Relaxed point defects in InGa2O3N (R3m)

Each is one defect in a periodic cell, named by the atoms that it adds and removes. Nearby atoms may have rearranged, and its site needn't be the most stable one. Unless it was free, the lattice is the bulk crystal's, which may come from another functional.

N in place of one Ga atom (Ga17In9N10O27, charge +4), loosely relaxed in r2SCAN:
63
Lattice="-4.9393 -8.5552 0 4.9393 -8.5552 0 1.6464 -4.7529 8.5884" pbc="T T T"
In -1.676 -8.531 0.034
In -1.61 -2.844 0.039
In 0.023 -11.395 0.099
In -3.28 -5.758 0.081
In 3.308 -5.752 0.088
In 1.615 -2.821 0.09
O -3.375 -7.668 0.836
O 1.676 -10.435 1.085
O 3.337 -7.652 1.062
O 0.006 -7.557 1.077
O -1.585 -4.794 1.099
O 1.586 -4.794 1.062
O -0.002 -1.837 1.08
O 0.05 -13.334 1.218
O -1.631 -10.394 1.224
Ga 0.25 -7.448 2.926
Ga 3.519 -13.212 2.957
Ga 5.012 -10.459 2.995
Ga 1.704 -10.431 2.976
Ga 3.327 -7.548 2.978
Ga 1.65 -4.759 2.956
Ga -0.159 -13.232 3.078
Ga -1.634 -10.699 3.07
N 0.247 -16.941 3.24
N 1.316 -16.288 3.289
N -1.694 -14.257 3.492
N -3.305 -11.46 3.493
N 0.082 -11.388 3.5
N 3.342 -11.368 3.459
N 1.716 -8.543 3.464
N -2.342 -7.893 3.469
N 0.065 -5.676 3.522
N 1.754 -15.007 3.564
O -1.642 -10.311 5.25
O 0.109 -13.383 5.277
O 3.191 -13.372 5.342
O -0.112 -7.677 5.342
O 4.934 -10.331 5.367
O 3.408 -7.684 5.389
Ga -1.623 -14.295 5.519
Ga -3.302 -11.373 5.519
Ga 0.058 -11.389 5.505
Ga 3.3 -11.414 5.488
Ga 1.653 -8.549 5.495
Ga -0.02 -5.721 5.521
O 1.691 -10.432 5.597
Ga 1.642 -14.373 5.707
O 1.661 -4.746 5.705
Ga -1.686 -8.546 5.814
Ga -0.027 -17.142 5.946
O 1.594 -16.256 5.897
O 1.617 -19.788 7.425
O -1.523 -14.382 7.43
O -0.021 -11.416 7.402
O 3.373 -11.446 7.446
O 4.88 -14.308 7.453
O 1.648 -8.47 7.456
O 1.623 -14.232 7.605
O 3.337 -17.163 7.675
O -0.025 -17.126 7.782
In -3.26 -13.291 8.297
In 1.659 -10.452 8.366
In 3.311 -13.299 8.576

N in place of one Ga atom (Ga17In9N10O27, charge -2), loosely relaxed in r2SCAN:
63
Lattice="-4.9393 -8.5552 0 4.9393 -8.5552 0 1.6464 -4.7529 8.5884" pbc="T T T"
In 1.621 -14.273 0.021
In -1.675 -8.532 0.042
In -1.639 -14.229 0.067
In 1.657 -8.503 0.066
O 1.598 -10.484 1
O -0.012 -1.92 1.019
O 0.047 -13.297 1.095
O -1.638 -10.417 1.067
O -3.353 -7.616 1.117
O -0.015 -7.54 1.13
O -1.629 -4.775 1.106
O 1.569 -4.777 1.109
O 3.339 -7.631 1.164
Ga 4.949 -10.585 2.921
Ga 1.609 -10.482 2.925
Ga 1.667 -16.178 3.041
Ga -0.004 -13.309 2.994
Ga 3.283 -13.327 3.033
Ga -1.649 -10.479 2.977
Ga 1.643 -4.794 3.013
Ga -0.005 -7.611 3.056
Ga 3.313 -7.658 3.323
N -3.282 -11.458 3.447
N 3.254 -11.408 3.428
N 1.629 -14.281 3.503
N -1.636 -14.236 3.48
N -0.002 -11.415 3.488
N -1.653 -8.574 3.477
N 1.6 -8.627 3.465
N -0.008 -5.715 3.529
N 0.113 -17.306 3.589
N 0.536 -17.565 4.937
O 4.907 -10.411 5.435
O 3.094 -7.505 5.42
Ga -1.685 -14.24 5.529
Ga 1.664 -14.148 5.542
O 3.31 -13.196 5.55
Ga -0.026 -11.409 5.517
Ga -3.332 -11.346 5.481
Ga 3.275 -11.316 5.499
Ga -1.732 -8.576 5.488
Ga 1.601 -8.552 5.525
Ga -0.034 -5.707 5.539
O -0.025 -13.289 5.593
O -1.655 -10.485 5.569
O -0.036 -7.623 5.58
O 1.605 -4.711 5.631
O 1.61 -10.463 5.663
O 2.025 -15.846 5.944
O 1.604 -19.932 7.511
O 3.371 -17.233 7.539
O 4.887 -14.263 7.521
O -1.66 -14.233 7.53
O -0.043 -11.411 7.549
O 3.339 -11.381 7.538
O 1.634 -8.552 7.522
O 1.629 -14.021 7.584
O -0.036 -17.15 7.673
In 1.648 -16.112 8.206
In -1.623 -16.168 8.512
In 6.544 -13.295 8.503
In 1.64 -10.457 8.516
In -0.023 -7.631 8.538

N in place of one Ga atom (Ga17In9N10O27, charge +3, atomic moments summing to 0.7 μB), loosely relaxed in r2SCAN:
63
Lattice="-4.9393 -8.5552 0 4.9393 -8.5552 0 1.6464 -4.7529 8.5884" pbc="T T T"
In 1.674 -8.551 0.04
In 3.299 -5.716 0.002
In 1.627 -2.836 0.016
In 1.643 -14.309 0.07
In 0.007 -11.415 0.061
In 3.332 -11.414 0.101
In -1.699 -8.534 0.077
O -3.399 -7.656 0.832
O 1.597 -4.779 1.034
O -0.006 -13.322 1.14
O 1.665 -10.457 1.096
O 0.006 -7.57 1.127
O 3.342 -7.616 1.052
O -1.61 -4.815 1.124
O 0.017 -1.833 1.095
O -1.628 -10.446 1.19
Ga 1.641 -4.753 2.94
Ga 3.392 -13.345 3.023
Ga -1.598 -10.768 3.036
Ga 1.712 -10.488 2.994
Ga 5.028 -10.419 3.014
Ga 0.319 -7.458 2.971
Ga 3.382 -7.534 2.98
Ga -0.036 -13.418 3.055
N 1.421 -16.045 3.315
N 0.279 -16.804 3.447
N 1.502 -14.709 3.388
N -2.399 -8.151 3.375
N -1.712 -14.241 3.497
N -3.291 -11.458 3.488
N 0.105 -11.496 3.495
N 3.357 -11.42 3.46
N 1.772 -8.582 3.463
N 0.061 -5.685 3.527
O -1.614 -10.325 5.27
O -0.088 -7.695 5.307
O 0.063 -13.373 5.425
O 3.197 -13.372 5.378
O 4.936 -10.337 5.372
Ga -1.652 -14.28 5.52
Ga -3.295 -11.372 5.496
Ga 0.051 -11.417 5.509
Ga 3.314 -11.406 5.481
Ga 1.674 -8.571 5.503
O 3.355 -7.65 5.464
Ga -0.016 -5.729 5.528
O 1.686 -10.451 5.597
Ga 0.041 -17.065 5.721
O 1.637 -4.742 5.714
Ga 1.632 -14.287 5.789
Ga -1.651 -8.55 5.81
O 1.684 -16.154 5.862
O 1.622 -19.802 7.398
O -0.013 -11.411 7.431
O -1.558 -14.359 7.45
O 4.869 -14.333 7.464
O 3.351 -11.464 7.451
O 1.612 -8.491 7.471
O -0.016 -17.108 7.623
O 3.355 -17.157 7.663
O 1.623 -14.204 7.669
In 1.661 -4.738 8.312
In 1.646 -10.462 8.407

N in place of one Ga atom (Ga17In9N10O27, charge +1, atomic moments summing to 0.8 μB), loosely relaxed in r2SCAN:
63
Lattice="-4.9393 -8.5552 0 4.9393 -8.5552 0 1.6464 -4.7529 8.5884" pbc="T T T"
In -1.681 -8.537 0.017
In 1.649 -8.536 0.05
In -3.292 -5.747 0.016
In 3.297 -5.722 0.019
In 1.634 -2.845 0.02
In -1.626 -2.865 0.051
O -3.361 -7.647 0.84
O 0.013 -13.311 1.118
O -1.637 -10.45 1.118
O 1.636 -10.467 1.057
O -0.025 -7.559 1.11
O 3.343 -7.629 1.093
O -1.617 -4.804 1.11
O 1.604 -4.782 1.055
O 0.008 -1.85 1.094
Ga -0.022 -13.363 3.049
Ga 3.345 -13.382 3.036
Ga -1.695 -10.466 3.048
Ga 1.657 -10.459 2.972
Ga 5.021 -10.424 3.034
Ga 3.363 -7.558 3.033
Ga -0.028 -7.532 3.036
Ga 1.64 -4.763 2.962
N 1.666 -16.154 3.313
N 3.301 -11.41 3.448
N 1.654 -8.56 3.449
N 1.669 -14.732 3.54
N -1.679 -14.241 3.483
N -3.288 -11.452 3.482
N 0.025 -11.403 3.478
N -2.048 -8.305 3.543
N 0.048 -5.683 3.531
N 0.421 -16.874 3.55
O 0.055 -13.332 5.408
O 3.237 -13.324 5.436
O -1.634 -10.399 5.404
O 4.917 -10.388 5.396
O 3.34 -7.66 5.401
O -0.039 -7.649 5.438
Ga -1.637 -14.276 5.496
Ga -3.299 -11.393 5.495
Ga 0.029 -11.395 5.489
Ga 3.292 -11.402 5.485
Ga 1.652 -8.563 5.486
Ga -0.006 -5.71 5.533
Ga 0.058 -17.078 5.625
Ga 1.647 -14.307 5.639
O 1.674 -10.443 5.634
Ga -1.687 -8.533 5.638
O 1.653 -4.751 5.696
O 1.657 -16.154 5.972
O 1.595 -19.85 7.425
O -1.574 -14.363 7.428
O -0.007 -11.413 7.431
O 4.882 -14.295 7.49
O 3.345 -11.446 7.482
O 1.64 -8.495 7.484
O -0.066 -17.151 7.573
O 3.372 -17.171 7.581
O 1.636 -14.164 7.582
In 1.642 -10.463 8.423
In 1.663 -4.746 8.369
In 1.645 -16.164 8.504

N in place of one Ga atom (Ga17In9N10O27, charge +5, atomic moments summing to 0.7 μB), loosely relaxed in r2SCAN:
63
Lattice="-4.9393 -8.5552 0 4.9393 -8.5552 0 1.6464 -4.7529 8.5884" pbc="T T T"
In 3.304 -5.728 0.001
In 1.634 -2.835 0
In 1.647 -14.275 0.122
In 3.308 -11.41 0.056
In -1.658 -8.55 0.121
In 1.656 -8.545 0.053
In 0.006 -11.406 0.207
O 3.333 -7.623 1.022
O 1.618 -4.774 1.025
O 0.008 -1.864 1.022
O 1.676 -10.442 1.131
O -0.011 -7.549 1.114
O -1.606 -4.798 1.122
O -3.536 -7.746 1.177
O 0.058 -13.367 1.263
O -1.666 -10.383 1.26
N 1.304 -16.373 2.637
Ga 1.666 -4.746 2.931
Ga 3.568 -13.152 2.982
Ga 1.705 -10.427 3.018
Ga 5.019 -10.402 2.951
Ga 3.386 -7.57 2.951
Ga 0.281 -7.452 2.973
Ga -0.208 -13.206 3.119
Ga -1.661 -10.683 3.119
N 0.232 -16.985 3.219
N 1.977 -15.218 3.195
N -2.292 -7.852 3.187
N -1.704 -14.27 3.515
N -3.327 -11.456 3.514
N 0.061 -11.372 3.538
N 3.366 -11.322 3.487
N 1.762 -8.542 3.486
N 0.086 -5.661 3.514
O 0.132 -13.399 5.296
O 3.159 -13.373 5.282
O -1.657 -10.301 5.305
O -0.118 -7.689 5.294
Ga -1.633 -14.288 5.539
Ga -3.31 -11.382 5.54
Ga 3.304 -11.388 5.503
O 4.957 -10.346 5.513
Ga 1.669 -8.556 5.504
O 3.397 -7.646 5.517
Ga -0.036 -5.727 5.5
Ga 0.026 -11.392 5.555
O 1.674 -16.146 5.679
O 1.651 -10.454 5.666
Ga 0.066 -17.073 5.788
O 1.639 -4.756 5.761
Ga 1.662 -14.293 5.862
Ga -1.667 -8.526 5.863
O 4.786 -14.349 7.425
O 1.712 -19.872 7.513
O -1.532 -14.25 7.511
O -0.105 -11.47 7.516
O 3.342 -11.479 7.456
O 1.611 -8.483 7.46
O 0.059 -17.079 7.696
O 3.287 -17.14 7.701
O 1.619 -14.252 7.698
In 1.568 -4.801 8.256
In 1.657 -10.454 8.383

N in place of one Ga atom (Ga17In9N10O27, charge -1, atomic moments summing to 0.7 μB), loosely relaxed in r2SCAN:
63
Lattice="-4.9393 -8.5552 0 4.9393 -8.5552 0 1.6464 -4.7529 8.5884" pbc="T T T"
In 1.627 -14.267 0.029
In -1.67 -8.532 0.039
In -1.637 -14.23 0.091
In 1.662 -8.5 0.067
O 1.609 -10.477 1.007
O -0.003 -1.907 1.028
O 0.05 -13.283 1.092
O -1.641 -10.422 1.073
O -3.36 -7.622 1.124
O -0.01 -7.537 1.121
O -1.622 -4.766 1.103
O 1.572 -4.771 1.11
O 3.351 -7.636 1.2
Ga 4.919 -10.651 2.89
Ga 1.593 -10.48 2.921
Ga 1.684 -16.143 3.037
Ga -0.005 -13.293 3.002
Ga 3.278 -13.336 3.032
Ga -1.655 -10.471 2.988
Ga 1.636 -4.792 3.015
Ga -0.015 -7.604 3.05
Ga 3.245 -7.62 3.264
N 3.238 -11.415 3.446
N 1.622 -14.271 3.508
N -1.639 -14.229 3.476
N -3.301 -11.451 3.476
N -0.012 -11.404 3.501
N -1.666 -8.566 3.493
N 1.589 -8.626 3.468
N -0.01 -5.71 3.529
N 0.072 -17.323 3.587
N 0.507 -17.63 4.844
O 4.907 -10.343 5.42
O 3.161 -7.543 5.388
Ga -1.659 -14.265 5.53
Ga -3.302 -11.386 5.516
Ga -0.035 -11.402 5.524
Ga 3.251 -11.333 5.498
Ga -1.68 -8.538 5.523
Ga 1.628 -8.545 5.529
Ga -0.028 -5.699 5.539
Ga 1.662 -14.17 5.557
O -0.021 -13.287 5.59
O 3.309 -13.21 5.551
O -1.67 -10.457 5.567
O -0.009 -7.604 5.585
O 1.622 -4.73 5.641
O 1.606 -10.456 5.686
O 1.943 -15.903 5.902
O 1.596 -19.93 7.509
O 3.381 -17.214 7.539
O 4.892 -14.25 7.527
O -1.653 -14.246 7.526
O -0.053 -11.41 7.546
O 3.365 -11.379 7.519
O 1.645 -8.534 7.521
O 1.639 -14.04 7.583
O -0.03 -17.163 7.656
In 1.645 -16.12 8.233
In -1.61 -16.172 8.519
In 1.646 -10.455 8.496
In -0.014 -7.619 8.544
In 1.615 -4.739 8.495

N in place of one In atom (Ga18In8N10O27, charge +2), loosely relaxed in r2SCAN:
63
Lattice="-4.9393 -8.5552 0 4.9393 -8.5552 0 1.6464 -4.7529 8.5884" pbc="T T T"
In -1.656 -8.477 0.021
In 1.626 -8.513 0.013
In -3.238 -5.738 0.025
In -1.63 -2.876 0.012
O 0.007 -13.37 0.968
O -1.702 -10.406 0.966
O 1.624 -4.755 1.006
O 1.686 -10.425 1.056
O 0 -7.599 1.089
O 3.098 -7.514 1.074
O -1.65 -4.741 1.09
O -0.028 -2.095 1.07
O -3.064 -7.465 1.207
Ga 0.039 -13.3 2.911
Ga -1.626 -10.416 2.91
Ga 4.913 -10.426 2.901
Ga 3.303 -7.63 2.903
Ga 1.651 -4.743 2.874
Ga 3.271 -13.281 2.977
Ga 0.008 -7.628 2.975
Ga 1.67 -16.139 3.063
Ga 1.664 -10.438 3.121
N -1.619 -14.249 3.304
N -3.279 -11.375 3.301
N -0.003 -5.699 3.334
N -0.015 -17.112 3.541
N -0.031 -11.418 3.464
N 1.647 -14.201 3.572
N 3.331 -11.409 3.552
N -1.603 -8.573 3.573
N 1.658 -8.507 3.553
Ga -1.64 -14.249 5.181
Ga -3.294 -11.39 5.178
Ga 0.016 -5.682 5.216
O 1.664 -4.731 5.406
Ga -0.051 -11.424 5.528
O 1.614 -10.461 5.503
Ga -0.004 -17.102 5.554
Ga 1.645 -14.24 5.575
Ga 3.321 -11.422 5.553
Ga -1.64 -8.552 5.576
Ga 1.638 -8.503 5.553
O 1.648 -16.148 5.656
O -0.121 -13.357 5.772
O 3.411 -13.372 5.775
O -1.761 -10.522 5.767
O 5.062 -10.522 5.802
O -0.008 -7.451 5.776
O 3.289 -7.448 5.803
O -0.031 -17.118 7.545
O 0.009 -11.39 7.512
O 3.232 -11.397 7.495
O 1.617 -8.596 7.495
O 3.324 -17.128 7.552
O 1.641 -14.209 7.553
O -2.178 -13.907 7.746
O 5.52 -13.911 7.683
O 1.673 -20.579 7.756
N 1.666 -4.73 7.777
In 1.652 -16.148 8.5
In 4.88 -10.491 8.547
In 3.225 -7.623 8.547
In 1.624 -10.459 8.573

N in place of one In atom (Ga18In8N10O27, charge -2), loosely relaxed in r2SCAN:
63
Lattice="-4.9393 -8.5552 0 4.9393 -8.5552 0 1.6464 -4.7529 8.5884" pbc="T T T"
In 1.668 -8.499 0.013
In -3.321 -5.773 0.002
In 3.256 -5.762 0.012
In -0.032 -5.68 0.004
O 0.021 -13.339 1.062
O -1.603 -10.465 1.093
O 1.679 -10.452 1.063
O -0.06 -7.612 1.06
O -3.063 -7.496 1.144
O -1.672 -4.721 1.071
O 1.639 -4.717 1.075
O 0.002 -2.149 1.128
O 2.868 -7.375 1.263
Ga 1.652 -16.169 2.978
Ga 0.041 -13.318 3.033
Ga 3.306 -13.294 2.995
Ga -1.649 -10.452 3.001
Ga 4.946 -10.463 2.966
Ga 1.644 -10.446 3.026
Ga -0.018 -7.607 2.97
Ga 3.286 -7.619 3.037
Ga 1.705 -4.774 3.005
N 0.02 -17.127 3.475
N -1.572 -14.27 3.512
N 1.681 -14.269 3.511
N -3.277 -11.416 3.484
N -0.011 -11.397 3.476
N 3.284 -11.393 3.519
N 1.592 -8.557 3.524
N 0.02 -5.705 3.452
N -1.639 -8.567 3.55
O 1.743 -4.818 5.449
Ga -0.002 -17.147 5.524
Ga -1.551 -14.306 5.529
Ga 1.683 -14.247 5.537
O 0.085 -13.244 5.543
Ga -3.311 -11.486 5.478
Ga -0.031 -11.377 5.523
Ga 3.27 -11.398 5.537
Ga 1.595 -8.548 5.53
O 3.28 -7.702 5.505
Ga 0.057 -5.656 5.467
O 1.626 -16.16 5.65
O 3.329 -13.307 5.581
O 4.95 -10.481 5.595
O 1.607 -10.447 5.575
Ga -1.663 -8.551 5.552
O -1.724 -10.468 5.711
O -0.047 -7.524 5.739
O -1.216 -14.521 7.349
O 1.38 -20.331 7.527
O 0.017 -17.195 7.538
O 1.731 -14.243 7.531
O 5.119 -13.858 7.528
O -0.027 -11.378 7.503
O 3.209 -11.365 7.491
O 1.625 -8.55 7.495
O 3.306 -17.128 7.563
N 6.338 -13.162 8.042
In 1.633 -16.159 8.524
In -0.054 -13.31 8.529
In 3.275 -7.567 8.56
In 0.044 -7.525 8.55

N in place of one In atom (Ga18In8N10O27, charge -4), loosely relaxed in r2SCAN:
63
Lattice="-4.9393 -8.5552 0 4.9393 -8.5552 0 1.6464 -4.7529 8.5884" pbc="T T T"
In -0.02 -5.731 0.038
In 1.61 -2.818 0.018
In 1.531 -14.367 0.131
O -0.008 -7.672 1.043
O 1.647 -10.484 1.11
O -1.632 -10.449 1.113
O -1.678 -4.732 1.104
O 1.626 -4.747 1.096
O -0.045 -2.12 1.106
O -0.012 -13.155 1.17
O -2.838 -7.482 1.245
O 2.803 -7.393 1.336
Ga 4.939 -10.479 2.931
Ga -0.01 -7.653 2.944
Ga 1.673 -16.178 3.014
Ga 3.276 -13.324 3.035
Ga 1.665 -10.48 3.033
Ga 1.644 -4.826 3.041
Ga -0.007 -13.298 3.051
Ga -1.601 -10.445 3.061
Ga 3.269 -7.62 3.087
N -3.285 -11.436 3.429
N 0.019 -17.149 3.5
N 1.617 -14.271 3.535
N 0.043 -11.426 3.513
N 3.323 -11.41 3.526
N 1.605 -8.602 3.542
N -1.636 -8.54 3.532
N -0.037 -5.769 3.456
N -1.615 -14.252 3.573
O -1.573 -10.418 5.319
Ga -3.255 -11.478 5.367
O 1.553 -4.868 5.422
Ga 0.006 -17.153 5.547
O 3.263 -13.308 5.49
Ga 3.321 -11.416 5.549
Ga -1.647 -8.573 5.545
Ga 1.637 -8.603 5.535
O 3.285 -7.669 5.503
Ga -0.06 -5.776 5.546
O 1.637 -16.169 5.623
Ga -1.677 -14.266 5.601
Ga 1.621 -14.257 5.55
O 0.002 -13.276 5.645
Ga 0.014 -11.389 5.565
O 1.676 -10.484 5.554
O 0.002 -7.676 5.627
O 5.005 -10.509 5.683
O -2.581 -11.623 7.046
O 4.68 -14.427 7.42
O 3.244 -17.221 7.526
O -0.032 -17.095 7.522
O -1.524 -14.408 7.451
O 1.657 -14.259 7.516
O 3.198 -11.429 7.485
O 0.035 -11.33 7.509
O 1.661 -8.612 7.504
N 1.46 -20.462 8.193
In -0.07 -13.303 8.463
In 0.001 -7.612 8.514
In 1.639 -16.146 8.552
In 3.396 -13.306 8.581
In 4.928 -10.517 8.581

N in place of one In atom (Ga18In8N10O27, charge +3, atomic moments summing to 0.8 μB), loosely relaxed in r2SCAN:
63
Lattice="-4.9393 -8.5552 0 4.9393 -8.5552 0 1.6464 -4.7529 8.5884" pbc="T T T"
In -1.656 -8.483 0.005
In 1.625 -8.515 0.012
In -3.246 -5.735 0.001
O 0.009 -13.376 0.968
O -1.713 -10.402 0.967
O 1.626 -4.753 1.008
O 1.688 -10.426 1.061
O -0.008 -7.605 1.087
O 3.098 -7.518 1.075
O -1.66 -4.743 1.083
O -0.036 -2.103 1.072
O -3.07 -7.464 1.217
Ga 0.039 -13.296 2.897
Ga -1.625 -10.416 2.901
Ga 4.943 -10.43 2.885
Ga 3.305 -7.616 2.892
Ga 1.657 -4.74 2.872
Ga 3.295 -13.285 2.955
Ga 0.015 -7.618 2.964
Ga 1.709 -16.134 3.064
Ga 1.667 -10.433 3.094
N -1.617 -14.249 3.316
N -3.277 -11.377 3.314
N 0.001 -5.699 3.336
N -0.035 -17.12 3.544
N -0.032 -11.418 3.46
N 3.321 -11.409 3.55
N 1.643 -14.186 3.572
N -1.593 -8.581 3.575
N 1.656 -8.511 3.554
Ga -1.642 -14.247 5.2
Ga -3.292 -11.391 5.197
Ga 0.015 -5.681 5.223
O 1.661 -4.732 5.41
Ga -0.049 -11.422 5.535
O 1.614 -10.461 5.496
Ga -0.005 -17.1 5.582
O 1.644 -16.146 5.6
Ga 1.641 -14.237 5.592
Ga 3.316 -11.416 5.57
Ga -1.64 -8.552 5.585
Ga 1.637 -8.506 5.565
O -0.118 -13.353 5.777
O 3.402 -13.365 5.756
O -1.758 -10.52 5.776
O 5.053 -10.516 5.789
O -0.008 -7.454 5.772
O 3.289 -7.454 5.8
O 3.31 -17.118 7.549
O 0.009 -11.392 7.518
O 3.233 -11.399 7.502
O 1.614 -8.597 7.499
O -0.02 -17.116 7.55
O 1.647 -14.223 7.554
O 5.519 -13.914 7.693
O 1.671 -20.581 7.761
O -2.18 -13.91 7.76
N 1.663 -4.732 7.785
In 1.649 -16.148 8.522
In 4.88 -10.491 8.548
In 3.227 -7.627 8.539
In 1.626 -10.46 8.577
In 0.01 -7.628 8.584

N in place of one In atom (Ga18In8N10O27, charge +1, atomic moments summing to 0.8 μB), loosely relaxed in r2SCAN:
63
Lattice="-4.9393 -8.5552 0 4.9393 -8.5552 0 1.6464 -4.7529 8.5884" pbc="T T T"
In -0.016 -5.703 0.022
O 0.009 -13.362 0.992
O -1.697 -10.407 0.992
O 1.64 -4.747 1.038
O 1.689 -10.422 1.063
O -0.002 -7.616 1.081
O 3.101 -7.509 1.088
O -1.666 -4.733 1.08
O -0.022 -2.101 1.085
O -3.076 -7.468 1.189
Ga 0.031 -13.31 2.937
Ga -1.638 -10.417 2.938
Ga 4.928 -10.431 2.917
Ga 3.303 -7.616 2.919
Ga 1.656 -4.741 2.934
Ga 1.666 -16.139 3.044
Ga 3.276 -13.287 2.972
Ga 0.004 -7.62 2.972
Ga 1.667 -10.438 3.107
N -1.608 -14.256 3.368
N -3.278 -11.364 3.367
N -0.016 -5.706 3.376
N -0.013 -17.11 3.532
N -0.027 -11.415 3.47
N 1.65 -14.208 3.563
N 3.329 -11.412 3.55
N -1.607 -8.566 3.564
N 1.654 -8.511 3.552
Ga -1.651 -14.245 5.282
Ga -3.293 -11.403 5.28
Ga 0.023 -5.679 5.298
O 1.659 -4.735 5.316
Ga -0.001 -17.1 5.545
Ga -0.038 -11.418 5.532
O 1.619 -10.459 5.506
O 1.647 -16.148 5.644
Ga 1.647 -14.243 5.568
Ga 3.316 -11.414 5.552
Ga -1.642 -8.546 5.568
Ga 1.642 -8.514 5.552
O 3.38 -13.361 5.764
O -0.085 -13.346 5.755
O -1.733 -10.494 5.754
O 5.034 -10.492 5.782
O -0.013 -7.484 5.767
O 3.3 -7.488 5.783
O 5.467 -13.942 7.548
O 0.02 -11.384 7.513
O 3.232 -11.386 7.499
O 1.626 -8.602 7.5
O 1.661 -20.537 7.576
O -0.021 -17.112 7.556
O 3.311 -17.118 7.556
O 1.641 -14.222 7.557
O -2.149 -13.939 7.577
N 1.65 -4.739 7.879
In 1.651 -16.146 8.534
In 4.904 -10.504 8.543
In 3.226 -7.596 8.543
In 3.307 -13.272 8.572
In -0.044 -13.245 8.581
In -1.624 -10.51 8.58
In 0.029 -7.595 8.572

N in place of one In atom (Ga18In8N10O27, charge -1, atomic moments summing to 0.8 μB), loosely relaxed in r2SCAN:
63
Lattice="-4.9393 -8.5552 0 4.9393 -8.5552 0 1.6464 -4.7529 8.5884" pbc="T T T"
In 1.633 -8.5 0.022
In 3.237 -5.73 0.034
O 0.015 -13.348 1.055
O -1.612 -10.459 1.079
O 1.684 -10.442 1.056
O -0.063 -7.604 1.073
O -3.071 -7.492 1.148
O -1.664 -4.729 1.063
O 1.623 -4.72 1.079
O -0.019 -2.14 1.101
O 2.964 -7.433 1.217
Ga 4.938 -10.463 2.933
Ga 1.665 -16.165 2.989
Ga 0.04 -13.319 3.038
Ga 3.301 -13.296 2.967
Ga -1.636 -10.448 2.979
Ga 1.649 -10.448 3.036
Ga -0.016 -7.611 2.968
Ga 3.288 -7.616 3.04
Ga 1.698 -4.769 2.999
N -3.275 -11.401 3.444
N 0.009 -5.707 3.437
N 0.026 -17.137 3.485
N -1.588 -14.263 3.499
N 1.694 -14.26 3.518
N -0.013 -11.395 3.481
N 3.296 -11.408 3.526
N 1.59 -8.551 3.529
N -1.621 -8.573 3.571
Ga -3.313 -11.467 5.396
Ga 0.045 -5.653 5.401
O 1.711 -4.791 5.438
Ga 0.009 -17.155 5.518
Ga -1.562 -14.307 5.512
Ga 1.687 -14.253 5.536
O 0.071 -13.268 5.532
Ga -0.026 -11.393 5.522
Ga 3.286 -11.405 5.541
Ga 1.611 -8.547 5.532
O 3.291 -7.685 5.499
O 1.619 -10.456 5.563
Ga -1.662 -8.552 5.566
O 1.633 -16.159 5.659
O 3.353 -13.322 5.663
O 4.978 -10.505 5.663
O -1.744 -10.496 5.752
O -0.034 -7.488 5.795
O -1.375 -14.431 7.365
O 0.005 -17.175 7.535
O 1.702 -14.24 7.534
O -0.009 -11.389 7.496
O 3.224 -11.37 7.509
O 1.639 -8.571 7.487
O 1.416 -20.39 7.562
O 3.303 -17.136 7.559
O 5.194 -13.831 7.556
N 6.304 -13.136 8.091
In 1.64 -16.161 8.527
In -0.069 -13.311 8.52
In 0.038 -7.551 8.529
In 3.266 -7.559 8.546
In -1.66 -10.526 8.584
In 1.615 -10.438 8.583

N in place of one In atom (Ga18In8N10O27, charge -3, atomic moments summing to 0.7 μB), loosely relaxed in r2SCAN:
63
Lattice="-4.9393 -8.5552 0 4.9393 -8.5552 0 1.6464 -4.7529 8.5884" pbc="T T T"
In 1.691 -8.567 0.001
In 3.202 -5.755 0.001
In -0.018 -5.719 0.031
In 1.607 -2.81 0
In 1.672 -14.291 0.128
O 0.003 -13.279 1.105
O -1.625 -10.463 1.096
O 1.637 -10.506 1.099
O -0.041 -7.655 1.052
O -1.63 -4.694 1.118
O 1.619 -4.733 1.103
O -0.029 -2.096 1.097
O -2.903 -7.463 1.212
O 2.792 -7.41 1.316
Ga 4.941 -10.475 2.921
Ga 1.668 -16.181 3.003
Ga 0 -13.324 3.028
Ga -1.61 -10.457 3.031
Ga 1.661 -10.482 3.029
Ga -0.012 -7.646 2.956
Ga 1.649 -4.819 3.047
Ga 3.294 -13.317 3.057
Ga 3.264 -7.63 3.072
N -3.285 -11.428 3.43
N 0.017 -17.152 3.499
N 1.63 -14.275 3.524
N 0.026 -11.439 3.486
N 3.326 -11.4 3.529
N -1.639 -8.561 3.527
N 1.598 -8.602 3.539
N -0.021 -5.765 3.479
N -1.612 -14.264 3.553
Ga -3.255 -11.461 5.367
O -1.601 -10.447 5.411
O 1.597 -4.828 5.435
Ga 0.008 -17.162 5.539
Ga 1.628 -14.266 5.543
O 3.266 -13.31 5.494
Ga 0.019 -11.401 5.537
Ga 3.315 -11.416 5.543
O 1.663 -10.485 5.547
Ga -1.647 -8.575 5.534
Ga 1.63 -8.598 5.531
O 3.289 -7.68 5.508
O 1.638 -16.179 5.633
Ga -1.652 -14.285 5.576
O 0.011 -13.281 5.629
O -0.008 -7.655 5.65
Ga -0.036 -5.749 5.557
O 5.015 -10.522 5.725
O -2.675 -11.682 7.171
O -1.519 -14.401 7.434
O 4.749 -14.332 7.443
O 3.265 -17.206 7.532
O -0.028 -17.128 7.534
O 1.651 -14.271 7.517
O 3.186 -11.432 7.483
O 0.028 -11.334 7.5
O 1.66 -8.608 7.498
N 1.426 -20.458 8.224
In 1.636 -16.169 8.544
In -0.078 -13.306 8.469
In 0.027 -7.558 8.494
